Relaxed point defects in C6SH4Br2 (P21/c)

Each is one defect in a periodic cell, named by the atoms that it adds and removes. Nearby atoms may have rearranged, and its site needn't be the most stable one. Unless it was free, the lattice is the bulk crystal's, which may come from another functional.

H in place of one S atom (Br24C72H49S11, charge +1), loosely relaxed in r2SCAN+rVV10:
156
Lattice="0 -11.7668 0 -12.2536 0 -0.5214 0.5947 0 -15.4606" pbc="T T T"
C -9.689 -4.416 -15.878
C -9.633 -0.514 -15.887
C -7.466 -7.258 -15.801
C -7.513 -3.337 -15.787
C -7.482 -11.163 -15.748
C -3.584 -8.413 -15.604
C -3.585 -4.413 -15.586
C -3.722 -0.486 -15.612
C -1.454 -11.263 -15.478
C -1.384 -7.381 -15.495
C -1.372 -3.405 -15.509
H -4.444 -8.853 -15.11
H -4.444 -4.841 -15.079
H -4.615 -0.894 -15.148
H -0.604 -0.121 -15.131
H -1.182 -10.281 -15.048
H -0.513 -3.044 -14.953
C -2.498 -7.94 -14.855
H -0.536 -7.012 -14.927
C -2.491 -3.934 -14.854
C -2.687 -0.017 -14.867
C -9.645 -8.4 -14.539
C -9.668 -4.487 -14.493
C -9.663 -0.572 -14.504
C -7.565 -11.255 -14.366
C -7.531 -7.35 -14.42
C -7.555 -3.431 -14.406
C -8.608 -7.922 -13.751
H -2.736 -0.039 -13.782
Br -11.143 -9.18 -13.657
C -8.619 -4.008 -13.721
C -8.641 -0.072 -13.708
Br -11.152 -5.256 -13.587
Br -11.189 -1.311 -13.637
Br -6.097 -6.677 -13.383
Br -6.112 -2.754 -13.383
Br -6.161 -10.562 -13.289
S -2.604 -8.112 -13.117
S -2.6 -3.982 -13.106
H -1.305 -3.714 -12.86
H -1.354 -7.705 -12.83
H -8.632 -7.987 -12.67
H -8.626 -4.077 -12.64
H -8.686 -0.127 -12.627
H -2.806 -9.983 -11.029
H -2.76 -6.043 -11.035
H -2.721 -2.09 -11.008
H -10.071 -9.439 -10.757
H -10.004 -5.515 -10.8
H -9.995 -1.591 -10.809
S -8.797 -6.052 -10.559
S -8.784 -2.122 -10.568
S -8.857 -9.971 -10.535
Br -5.311 -8.665 -10.251
Br -5.279 -4.746 -10.275
Br -5.251 -0.814 -10.28
Br -0.255 -11.128 -10.151
Br -0.213 -7.209 -10.112
Br -0.193 -3.273 -10.071
C -2.76 -5.983 -9.954
C -2.796 -9.913 -9.949
C -2.735 -2.042 -9.926
C -3.825 -5.417 -9.263
C -1.727 -10.386 -9.202
C -3.852 -9.342 -9.25
C -1.704 -6.461 -9.191
C -1.687 -2.527 -9.159
C -3.812 -1.487 -9.246
C -8.911 -9.871 -8.787
C -8.875 -5.947 -8.811
C -8.866 -2.017 -8.821
H -10.831 -5.014 -8.699
H -10.818 -1.075 -8.716
H -6.967 -10.809 -8.601
H -10.862 -8.931 -8.648
H -6.931 -6.876 -8.597
H -6.926 -2.952 -8.6
C -9.97 -1.464 -8.162
C -7.807 -10.364 -8.079
C -10.003 -9.316 -8.109
C -7.781 -6.435 -8.086
C -9.978 -5.395 -8.148
C -7.776 -2.51 -8.091
C -3.871 -9.251 -7.868
C -3.86 -5.333 -7.881
C -3.865 -1.413 -7.863
C -1.687 -10.325 -7.818
C -1.678 -6.404 -7.807
C -1.677 -2.48 -7.774
H -4.708 -8.792 -7.353
H -4.706 -4.879 -7.375
H -4.717 -0.966 -7.363
H -0.838 -10.72 -7.27
H -0.833 -6.798 -7.252
C -2.779 -9.755 -7.152
C -2.775 -5.834 -7.151
H -0.839 -2.878 -7.212
C -2.784 -1.917 -7.129
C -9.944 -5.339 -6.765
C -9.945 -1.416 -6.778
C -7.818 -10.277 -6.697
C -9.949 -9.261 -6.726
C -7.81 -6.352 -6.704
C -7.813 -2.434 -6.709
C -8.873 -9.722 -5.982
C -8.878 -5.799 -6.006
C -8.885 -1.885 -6.016
Br -11.43 -8.523 -5.78
Br -11.441 -4.612 -5.834
Br -11.442 -0.696 -5.845
Br -6.33 -10.928 -5.72
Br -6.34 -7.003 -5.701
Br -6.355 -3.102 -5.695
S -2.836 -9.642 -5.401
S -2.854 -5.723 -5.402
S -2.871 -1.818 -5.378
H -1.609 -10.145 -5.184
H -1.647 -6.261 -5.159
H -1.668 -2.363 -5.129
H -8.85 -9.654 -4.902
H -8.872 -5.736 -4.925
H -8.887 -1.841 -4.935
H -3.081 -11.637 -3.325
H -3.045 -7.669 -3.28
H -3.041 -3.772 -3.284
H -10.198 -8.172 -3.132
H -10.252 -4.306 -3.097
H -9.837 -0.779 -3.097
S -9.038 -11.519 -2.805
S -9.002 -7.635 -2.838
S -9.096 -3.685 -2.811
Br -5.571 -8.977 -2.558
Br -5.584 -1.123 -2.596
Br -5.592 -4.993 -2.525
Br -0.488 -2.631 -2.358
Br -0.543 -10.52 -2.33
Br -0.494 -6.558 -2.329
C -3.097 -11.671 -2.24
C -3.052 -7.748 -2.199
C -3.049 -3.814 -2.201
C -4.206 -0.445 -1.564
C -2.05 -11.215 -1.487
C -4.131 -8.312 -1.526
C -4.134 -4.347 -1.51
C -1.995 -7.297 -1.421
C -1.987 -3.358 -1.433
C -9.126 -11.684 -1.051
C -9.128 -7.76 -1.095
C -9.187 -3.836 -1.065
H -11.065 -8.731 -1.038
H -11.123 -4.809 -0.98
H -11.035 -0.93 -1.021
H -7.227 -10.687 -0.765
H -7.209 -6.795 -0.827
H -7.261 -2.879 -0.826
C -10.235 -8.335 -0.463

H in place of one S atom (Br24C72H49S11, charge -1), loosely relaxed in r2SCAN+rVV10:
156
Lattice="0 -11.7668 0 -12.2536 0 -0.5214 0.5947 0 -15.4606" pbc="T T T"
C -3.52 -4.621 -15.576
C -1.455 -11.306 -15.539
C -1.423 -7.423 -15.511
C -1.351 -3.55 -15.461
H -4.441 -8.98 -15.187
H -4.461 -1.107 -15.204
H -4.342 -5.137 -15.094
H -0.618 -10.953 -14.947
C -2.516 -8.053 -14.902
H -0.586 -7.056 -14.927
H -0.488 -3.212 -14.9
C -2.554 -0.139 -14.93
C -2.417 -4.204 -14.79
C -9.63 -4.461 -14.57
C -9.572 -0.539 -14.576
C -7.437 -11.296 -14.47
C -9.638 -8.387 -14.515
C -7.5 -7.371 -14.442
C -7.47 -3.486 -14.449
H -2.567 -0.265 -13.853
C -8.566 -7.943 -13.756
C -8.562 -4.039 -13.79
C -8.51 -0.101 -13.798
Br -11.213 -5.091 -13.715
Br -11.086 -1.274 -13.703
Br -11.139 -9.137 -13.616
Br -5.999 -10.641 -13.416
Br -6.024 -6.728 -13.439
Br -5.998 -2.886 -13.408
S -2.548 -8.336 -13.179
S -2.385 -4.492 -13.091
H -1.666 -7.363 -12.828
H -8.555 -8.032 -12.676
H -8.582 -4.127 -12.71
H -8.516 -0.192 -12.72
H -1.631 -2.069 -12.633
H -1.458 -1.347 -12.422
H -2.793 -10.097 -11.021
H -2.818 -6.07 -11.042
H -10.03 -9.504 -10.859
H -2.762 -2.402 -10.935
H -10.025 -1.685 -10.857
H -10.043 -5.625 -10.829
S -8.833 -10.055 -10.599
S -8.822 -6.122 -10.572
S -8.809 -2.192 -10.597
Br -5.304 -8.725 -10.3
Br -5.344 -4.789 -10.279
Br -5.238 -0.926 -10.306
Br -0.24 -11.193 -10.086
Br -0.266 -7.241 -10.104
C -2.815 -6.016 -9.958
C -2.789 -9.985 -9.944
Br -0.178 -3.371 -9.928
C -2.761 -2.219 -9.868
C -3.844 -9.377 -9.274
C -3.874 -5.437 -9.269
C -1.724 -10.425 -9.173
C -1.754 -6.473 -9.191
C -3.818 -1.583 -9.229
C -1.699 -2.618 -9.069
C -8.898 -9.887 -8.857
C -8.888 -2.033 -8.853
H -10.843 -8.932 -8.754
C -8.895 -5.965 -8.827
H -10.83 -1.077 -8.752
H -10.841 -5.02 -8.718
H -6.965 -10.837 -8.633
H -6.954 -6.9 -8.602
H -6.957 -2.985 -8.623
C -9.988 -9.304 -8.2
C -9.986 -5.393 -8.164
C -9.979 -1.453 -8.195
C -7.803 -10.367 -8.128
C -7.798 -6.442 -8.097
C -7.797 -2.518 -8.119
C -3.862 -9.223 -7.898
C -3.892 -5.307 -7.89
C -3.863 -1.393 -7.858
C -1.686 -10.3 -7.792
C -1.712 -6.37 -7.808
C -1.684 -2.454 -7.691
H -4.697 -8.737 -7.405
H -4.731 -4.836 -7.39
H -4.707 -0.895 -7.393
H -0.859 -6.743 -7.252
H -0.837 -10.668 -7.227
C -2.775 -9.696 -7.153
C -2.797 -5.777 -7.155
H -0.839 -2.793 -7.104
C -2.79 -1.851 -7.083
C -9.942 -9.205 -6.819
C -9.941 -5.298 -6.783
C -9.942 -1.366 -6.813
C -7.817 -10.239 -6.749
C -7.811 -6.325 -6.717
C -7.819 -2.405 -6.739
C -8.871 -9.652 -6.059
C -8.878 -1.824 -6.051
C -8.87 -5.746 -6.026
Br -11.429 -8.451 -5.895
Br -11.427 -4.548 -5.857
Br -11.429 -0.613 -5.886
Br -6.354 -10.892 -5.734
Br -6.347 -6.976 -5.697
Br -6.36 -3.067 -5.72
S -2.839 -9.483 -5.415
S -2.857 -5.567 -5.414
S -2.893 -1.622 -5.349
H -1.672 -10.086 -5.129
H -1.669 -6.134 -5.141
H -8.855 -9.553 -4.981
H -1.734 -2.225 -5.026
H -8.869 -1.741 -4.971
H -8.855 -5.653 -4.946
H -3.11 -11.488 -3.32
H -3.102 -7.554 -3.298
H -3.118 -3.606 -3.228
H -10.332 -8.071 -3.081
H -10.258 -4.017 -3.129
H -10.232 -0.18 -3.129
S -9.011 -11.448 -2.878
S -9.003 -3.623 -2.868
S -9.121 -7.547 -2.835
Br -5.629 -1.092 -2.654
Br -5.617 -8.927 -2.626
Br -5.595 -5.025 -2.535
Br -0.551 -10.408 -2.345
Br -0.547 -6.482 -2.308
Br -0.525 -2.558 -2.279
C -3.115 -11.611 -2.244
C -3.099 -7.698 -2.225
C -3.085 -3.77 -2.159
C -4.16 -8.318 -1.578
C -4.185 -0.455 -1.6
C -2.058 -11.176 -1.458
C -4.121 -4.405 -1.478
C -2.047 -7.267 -1.427
C -2.016 -3.368 -1.368
C -9.078 -11.627 -1.135
C -9.177 -7.718 -1.091
H -11.082 -4.681 -1.069
C -9.106 -3.799 -1.123
H -11.028 -0.804 -1.066
H -11.128 -8.659 -0.99
H -7.14 -10.697 -0.877
H -7.237 -6.784 -0.865
H -7.146 -2.921 -0.847
C -10.224 -4.352 -0.492
C -10.18 -0.437 -0.497
C -7.989 -11.163 -0.387
C -10.271 -8.293 -0.436
C -8.079 -7.249 -0.362
C -8.014 -3.358 -0.367
C -4.191 -8.501 -0.207
C -4.218 -0.611 -0.223

S in place of one C atom (Br24C71H48S13, charge +2), loosely relaxed in r2SCAN+rVV10:
156
Lattice="0 -11.7668 0 -12.2536 0 -0.5214 0.5947 0 -15.4606" pbc="T T T"
C -9.641 -8.3 -15.872
C -9.712 -4.411 -15.882
C -7.563 -11.166 -15.78
C -7.445 -7.268 -15.776
C -9.699 -0.547 -15.842
C -3.596 -8.448 -15.62
C -3.614 -4.499 -15.635
C -3.686 -0.628 -15.58
C -1.396 -7.412 -15.51
C -1.429 -11.36 -15.39
H -4.453 -8.899 -15.129
H -4.449 -4.974 -15.13
H -4.528 -1.1 -15.075
H -0.554 -3.095 -15.007
C -2.501 -7.991 -14.874
H -0.546 -7.051 -14.94
C -2.51 -4.032 -14.907
H -0.601 -11.057 -14.752
C -2.583 -0.179 -14.815
C -9.616 -8.393 -14.491
C -9.661 -4.516 -14.501
C -9.666 -0.623 -14.459
C -7.578 -11.286 -14.4
C -7.484 -7.379 -14.396
C -7.534 -3.486 -14.433
C -8.555 -7.948 -13.716
C -8.588 -4.07 -13.742
C -8.614 -0.127 -13.702
Br -11.109 -9.162 -13.593
Br -11.139 -5.285 -13.583
Br -11.156 -1.4 -13.552
Br -6.124 -10.615 -13.389
Br -6.027 -6.732 -13.374
Br -6.069 -2.832 -13.422
S -2.572 -4.206 -13.163
S -2.582 -8.18 -13.135
S -2.724 -0.396 -13.124
H -1.343 -7.738 -12.861
H -1.299 -3.842 -12.927
H -1.515 -11.662 -12.79
H -8.571 -4.168 -12.663
H -8.556 -8.031 -12.636
H -8.603 -0.213 -12.622
H -2.86 -9.959 -11.085
H -2.766 -6.093 -11.043
H -2.848 -2.318 -11.014
H -9.947 -9.324 -10.789
H -9.961 -5.524 -10.812
H -9.99 -1.568 -10.826
S -8.833 -2.206 -10.577
S -8.829 -10.026 -10.526
S -8.776 -6.097 -10.541
Br -5.341 -0.895 -10.35
Br -0.253 -11.122 -10.321
Br -5.295 -4.807 -10.28
Br -5.332 -8.685 -10.205
Br -0.192 -7.187 -10.126
Br -0.249 -3.295 -10.05
C -2.799 -9.906 -10.004
C -2.759 -6.016 -9.962
C -2.825 -2.132 -9.946
C -1.686 -10.383 -9.325
C -3.838 -9.346 -9.267
C -3.831 -5.462 -9.27
C -3.891 -1.508 -9.307
C -1.685 -6.458 -9.201
C -1.742 -2.526 -9.172
C -8.893 -9.867 -8.783
C -8.865 -5.943 -8.797
C -8.88 -2.034 -8.835
H -10.824 -8.881 -8.68
H -10.803 -4.972 -8.714
H -10.812 -1.055 -8.728
H -6.972 -10.84 -8.564
H -6.937 -6.898 -8.552
H -6.957 -3.006 -8.62
C -9.962 -5.36 -8.151
C -9.964 -1.442 -8.174
C -7.806 -10.369 -8.055
C -9.981 -9.281 -8.124
C -7.783 -6.435 -8.056
C -7.787 -2.528 -8.11
C -1.59 -10.341 -7.943
C -3.795 -9.273 -7.878
C -3.857 -5.366 -7.887
C -3.905 -1.306 -7.933
C -1.647 -6.38 -7.818
C -1.696 -2.343 -7.796
H -4.75 -0.821 -7.455
H -0.722 -10.737 -7.424
H -4.709 -4.926 -7.38
C -2.665 -9.79 -7.252
H -4.612 -8.834 -7.313
H -0.785 -6.739 -7.264
C -2.756 -5.836 -7.162
H -0.839 -2.669 -7.217
C -2.798 -1.73 -7.2
C -9.933 -5.278 -6.768
C -9.913 -1.357 -6.794
C -7.831 -10.252 -6.677
C -9.941 -9.205 -6.742
C -7.821 -6.328 -6.676
C -7.801 -2.408 -6.731
C -8.881 -9.669 -5.977
C -8.882 -5.746 -5.991
C -8.851 -1.821 -6.033
Br -11.423 -4.5 -5.868
Br -11.376 -0.572 -5.851
Br -11.421 -8.424 -5.81
Br -6.374 -10.934 -5.66
Br -6.372 -7.003 -5.655
Br -6.345 -3.083 -5.72
S -2.711 -9.857 -5.469
H -2.731 -11.383 -5.389
S -2.845 -5.749 -5.406
S -2.866 -1.472 -5.447
H -1.366 -9.748 -5.264
H -1.535 -5.945 -5.178
H -1.554 -1.661 -5.189
H -8.833 -1.741 -4.954
H -8.869 -9.585 -4.898
H -8.884 -5.665 -4.911
H -3.097 -7.604 -3.284
H -3.148 -3.7 -3.324
H -10.294 -7.992 -3.056
H -10.356 -4.194 -3.087
H -9.837 -0.927 -3.057
S -9.246 -11.511 -2.8
S -9.029 -7.618 -2.805
S -9.157 -3.647 -2.822
Br -5.607 -8.951 -2.582
Br -5.655 -5.015 -2.57
Br -5.754 -1.094 -2.52
S -3.094 -11.577 -2.429
Br -0.58 -2.576 -2.407
Br -0.53 -6.529 -2.328
C -3.086 -7.731 -2.208
C -3.138 -3.782 -2.244
Br -0.353 -10.506 -2.069
C -4.197 -4.366 -1.554
C -4.158 -8.312 -1.538
C -2.065 -3.342 -1.483
C -4.323 -0.512 -1.478
C -2.021 -7.295 -1.431
C -1.911 -11.176 -1.276
C -9.129 -7.739 -1.057
C -9.215 -3.832 -1.077
C -9.232 -11.685 -1.044
H -11.087 -8.663 -0.973
H -11.164 -4.78 -0.974
H -7.273 -2.903 -0.857
H -11.128 -0.962 -0.937
H -7.338 -10.673 -0.832
H -7.19 -6.811 -0.812
C -8.115 -3.361 -0.351
C -2.012 -3.448 -0.101

S in place of one C atom (Br24C71H48S13, charge -2), loosely relaxed in r2SCAN+rVV10:
156
Lattice="0 -11.7668 0 -12.2536 0 -0.5214 0.5947 0 -15.4606" pbc="T T T"
C -7.681 -11.278 -15.794
C -9.886 -0.561 -15.731
C -3.822 -0.497 -15.415
H -4.37 -8.996 -15.138
H -4.258 -4.767 -15.107
H -0.336 -2.946 -15.117
H -4.819 -0.755 -15.072
H -0.584 -6.922 -14.996
C -2.489 -7.951 -14.905
C -2.297 -3.861 -14.945
C -1.474 -0.043 -14.866
C -7.682 -7.439 -14.777
C -9.798 -8.486 -14.692
C -9.589 -4.489 -14.549
C -7.475 -3.439 -14.457
C -2.843 -0.146 -14.487
C -7.638 -11.339 -14.41
C -9.743 -0.638 -14.36
H -0.78 -11.71 -14.028
C -8.703 -7.977 -14.005
Br -6.17 -6.744 -13.853
C -8.556 -3.984 -13.775
Br -11.236 -9.194 -13.662
C -8.641 -0.171 -13.661
Br -11.087 -5.225 -13.63
Br -6.19 -10.536 -13.479
Br -6.03 -2.742 -13.446
Br -11.108 -1.431 -13.295
S -2.593 -8.03 -13.155
S -2.353 -3.888 -13.188
H -1.193 -3.239 -12.99
H -8.644 -8.004 -12.924
H -1.48 -7.315 -12.909
S -3.279 -0.096 -12.767
H -8.578 -4.015 -12.693
H -8.561 -0.254 -12.585
H -2.046 -0.371 -12.308
H -2.81 -6.032 -11.161
H -9.735 -9.657 -11.102
H -2.652 -9.982 -10.992
H -9.884 -5.562 -10.94
H -2.908 -2.187 -10.856
H -9.891 -1.724 -10.781
S -8.521 -10.1 -10.725
S -8.74 -6.209 -10.655
S -8.732 -2.346 -10.501
Br -5.329 -4.762 -10.438
Br -5.222 -8.7 -10.348
Br -0.237 -7.124 -10.215
C -2.808 -5.951 -10.081
Br -0.146 -11.106 -9.958
Br -0.283 -3.231 -9.969
Br -5.423 -0.9 -10.049
C -2.689 -9.882 -9.912
C -2.859 -2.069 -9.779
C -3.876 -5.385 -9.397
C -3.787 -9.323 -9.272
C -1.742 -6.389 -9.311
C -1.662 -10.332 -9.094
H -10.624 -8.815 -9.13
C -3.904 -1.482 -9.073
C -8.732 -9.86 -9.004
C -1.761 -2.467 -9.033
C -8.792 -5.977 -8.918
H -10.72 -4.986 -8.85
C -8.79 -2.136 -8.763
H -6.874 -6.947 -8.661
H -10.69 -1.094 -8.702
H -6.859 -10.848 -8.556
C -9.85 -9.209 -8.482
H -6.89 -3.139 -8.508
C -9.876 -5.363 -8.282
C -7.728 -10.339 -8.155
C -7.71 -6.459 -8.171
C -9.859 -1.495 -8.131
C -3.909 -5.258 -8.019
C -7.716 -2.636 -8.018
C -3.875 -9.206 -7.897
C -1.709 -6.282 -7.931
C -1.683 -10.243 -7.711
C -1.676 -2.322 -7.657
C -3.88 -1.308 -7.701
H -4.758 -4.805 -7.519
H -4.745 -8.757 -7.431
H -0.849 -6.636 -7.375
C -2.809 -5.714 -7.28
H -4.711 -0.836 -7.187
H -0.857 -10.614 -7.113
C -2.809 -9.666 -7.108
C -9.944 -9.063 -7.109
H -0.795 -2.655 -7.119
C -2.755 -1.736 -6.983
C -9.851 -5.253 -6.9
C -7.882 -10.18 -6.787
C -7.745 -6.328 -6.792
C -9.828 -1.365 -6.751
C -7.738 -2.475 -6.643
Br -11.461 -8.196 -6.389
C -8.986 -9.549 -6.227
C -8.805 -5.727 -6.124
Br -11.341 -4.484 -6.001
C -8.78 -1.846 -5.976
Br -11.234 -0.46 -5.853
Br -6.32 -7 -5.741
Br -6.547 -10.852 -5.619
Br -6.291 -3.114 -5.604
S -2.87 -5.521 -5.542
S -2.982 -9.475 -5.382
H -1.699 -6.12 -5.264
S -2.786 -1.475 -5.254
H -9.092 -9.457 -5.153
H -1.759 -9.904 -4.955
H -8.819 -5.659 -5.044
H -1.551 -1.934 -4.989
H -8.777 -1.722 -4.899
H -2.883 -3.88 -3.376
H -10.592 -8.631 -3.293
H -3.062 -7.727 -3.324
Br -0.179 -10.07 -3.126
S -9.485 -7.836 -3.102
H -10.161 -4.348 -3.124
H -10.729 -11.477 -2.909
S -8.901 -3.963 -2.864
S -9.396 -11.731 -2.749
Br -5.561 -9.101 -2.558
Br -5.439 -5.085 -2.517
Br -0.287 -2.778 -2.513
Br -5.542 -1.232 -2.521
Br -0.551 -6.503 -2.384
H -2.706 -10.631 -2.341
C -2.879 -3.888 -2.294
C -3.063 -7.797 -2.244
S -2.622 -0.213 -1.979
C -4.111 -8.396 -1.556
C -3.956 -4.376 -1.561
C -1.809 -3.397 -1.562
C -2.023 -7.29 -1.479
C -9.443 -7.925 -1.354
H -7.499 -6.977 -1.27
C -4.164 -0.579 -1.31
H -11.364 -8.907 -1.112
C -9.056 -3.947 -1.118
H -10.993 -4.922 -1.036
C -9.409 -0.009 -0.991
H -7.471 -10.816 -0.894
H -7.144 -2.961 -0.884
H -11.411 -0.844 -0.773
C -8.318 -7.402 -0.699
C -10.498 -8.479 -0.614
C -1.486 -0.213 -0.629
C -10.173 -4.49 -0.473
C -7.998 -3.404 -0.379
C -4.141 -8.5 -0.177
C -3.994 -4.374 -0.179
C -1.782 -3.367 -0.177
C -2.005 -7.346 -0.096

S in place of one C atom (Br24C71H48S13, charge +1, atomic moments summing to 0.6 μB), loosely relaxed in r2SCAN+rVV10:
156
Lattice="0 -11.7668 0 -12.2536 0 -0.5214 0.5947 0 -15.4606" pbc="T T T"
C -9.654 -8.32 -15.861
C -9.703 -4.416 -15.889
C -9.669 -0.53 -15.856
C -7.507 -11.198 -15.78
C -7.462 -7.276 -15.788
C -3.585 -8.443 -15.606
C -3.625 -0.567 -15.609
C -1.391 -7.392 -15.531
C -1.377 -11.299 -15.44
H -4.429 -8.901 -15.101
H -4.434 -4.968 -15.14
H -4.47 -1.026 -15.1
H -0.539 -7.017 -14.974
H -0.553 -3.065 -15.009
C -2.489 -7.964 -14.876
C -2.5 -4.019 -14.913
H -0.553 -10.962 -14.815
C -2.528 -0.098 -14.841
C -9.618 -8.402 -14.48
C -9.654 -4.508 -14.507
C -9.65 -0.604 -14.472
C -7.546 -11.298 -14.399
C -7.489 -7.384 -14.407
C -7.525 -3.481 -14.443
C -8.582 -4.059 -13.75
C -8.553 -7.951 -13.715
C -8.599 -0.118 -13.708
Br -11.106 -9.16 -13.568
Br -11.135 -5.259 -13.581
Br -11.147 -1.364 -13.571
Br -6.096 -10.64 -13.37
Br -6.028 -6.733 -13.396
Br -6.054 -2.824 -13.442
S -2.567 -4.179 -13.168
S -2.554 -8.11 -13.132
S -2.671 -0.241 -13.102
H -1.339 -7.591 -12.885
H -1.338 -3.698 -12.922
H -1.397 -11.697 -12.815
H -8.564 -4.149 -12.671
H -8.544 -8.031 -12.635
H -8.601 -0.196 -12.628
H -2.768 -6.082 -11.053
H -2.776 -9.964 -11.042
H -2.819 -2.238 -11.007
H -9.928 -9.378 -10.818
H -9.958 -5.53 -10.823
H -10.007 -1.577 -10.825
S -8.775 -6.108 -10.552
S -8.847 -2.208 -10.575
S -8.785 -10.029 -10.534
Br -5.299 -4.795 -10.294
Br -5.347 -0.878 -10.346
Br -0.193 -11.101 -10.186
Br -5.29 -8.683 -10.229
Br -0.196 -7.179 -10.128
C -2.752 -9.902 -9.959
C -2.763 -6.006 -9.971
Br -0.251 -3.265 -10.012
C -2.822 -2.095 -9.931
C -3.818 -9.352 -9.257
C -3.837 -5.452 -9.284
C -3.905 -1.494 -9.298
C -1.664 -10.375 -9.236
C -1.693 -6.449 -9.207
C -1.755 -2.501 -9.141
C -8.883 -9.872 -8.792
C -8.865 -5.96 -8.808
C -8.892 -2.044 -8.832
H -10.82 -8.897 -8.72
H -10.801 -4.987 -8.723
H -10.822 -1.063 -8.713
H -6.94 -6.921 -8.565
H -6.971 -3.016 -8.624
H -6.963 -10.839 -8.545
C -9.985 -9.291 -8.151
C -9.96 -5.378 -8.16
C -9.973 -1.455 -8.163
C -7.785 -6.457 -8.067
C -7.8 -2.541 -8.109
C -7.806 -10.371 -8.047
C -1.616 -10.342 -7.851
C -3.824 -9.288 -7.866
C -3.867 -5.357 -7.901
C -3.942 -1.313 -7.923
C -1.659 -6.373 -7.824
C -1.731 -2.338 -7.761
H -4.72 -4.914 -7.396
H -4.798 -0.841 -7.45
H -0.765 -10.738 -7.305
H -4.665 -8.857 -7.331
H -0.801 -6.734 -7.268
C -2.718 -9.802 -7.194
C -2.769 -5.826 -7.171
H -0.88 -2.667 -7.173
C -2.842 -1.732 -7.175
C -9.968 -9.216 -6.768
C -9.936 -5.299 -6.777
C -9.922 -1.376 -6.782
C -7.855 -10.262 -6.669
C -7.824 -6.353 -6.687
C -7.812 -2.431 -6.729
C -8.919 -9.681 -5.989
C -8.886 -5.772 -6.003
C -8.859 -1.845 -6.027
Br -11.459 -8.443 -5.86
Br -11.423 -4.52 -5.875
Br -11.375 -0.594 -5.823
Br -6.377 -7.031 -5.665
Br -6.356 -3.109 -5.72
Br -6.421 -10.952 -5.629
H -2.895 -11.476 -5.367
S -2.873 -9.903 -5.417
S -2.864 -5.733 -5.417
S -2.959 -1.48 -5.419
H -1.561 -5.961 -5.179
H -1.546 -9.831 -5.132
H -1.647 -1.625 -5.128
H -8.928 -9.604 -4.908
H -8.888 -5.694 -4.922
H -8.837 -1.769 -4.947
H -3.117 -7.646 -3.291
H -3.107 -3.735 -3.332
H -10.356 -4.21 -3.083
H -9.953 -0.817 -3.069
H -10.325 -8.063 -3.044
S -9.143 -11.542 -2.806
S -9.072 -7.639 -2.807
S -9.146 -3.681 -2.834
Br -5.624 -5.046 -2.577
S -3.027 -11.605 -2.523
Br -5.631 -8.963 -2.54
Br -5.695 -1.16 -2.532
Br -0.545 -6.541 -2.374
Br -0.539 -2.608 -2.401
C -3.104 -3.81 -2.252
Br -0.297 -10.483 -2.159
C -3.096 -7.753 -2.213
C -4.166 -4.385 -1.563
C -4.16 -8.326 -1.525
C -2.027 -7.304 -1.452
C -2.039 -3.356 -1.488
C -4.269 -0.503 -1.504
C -1.851 -11.159 -1.325
C -9.18 -11.701 -1.053
C -9.15 -7.756 -1.058
C -9.204 -3.842 -1.087
H -11.101 -8.695 -0.955
H -11.155 -4.787 -0.98
H -11.106 -0.921 -0.956
H -7.266 -2.905 -0.871
H -7.258 -10.74 -0.824
H -7.212 -6.819 -0.833
C -8.105 -3.366 -0.363
C -4.189 -4.501 -0.183
C -2 -3.44 -0.105
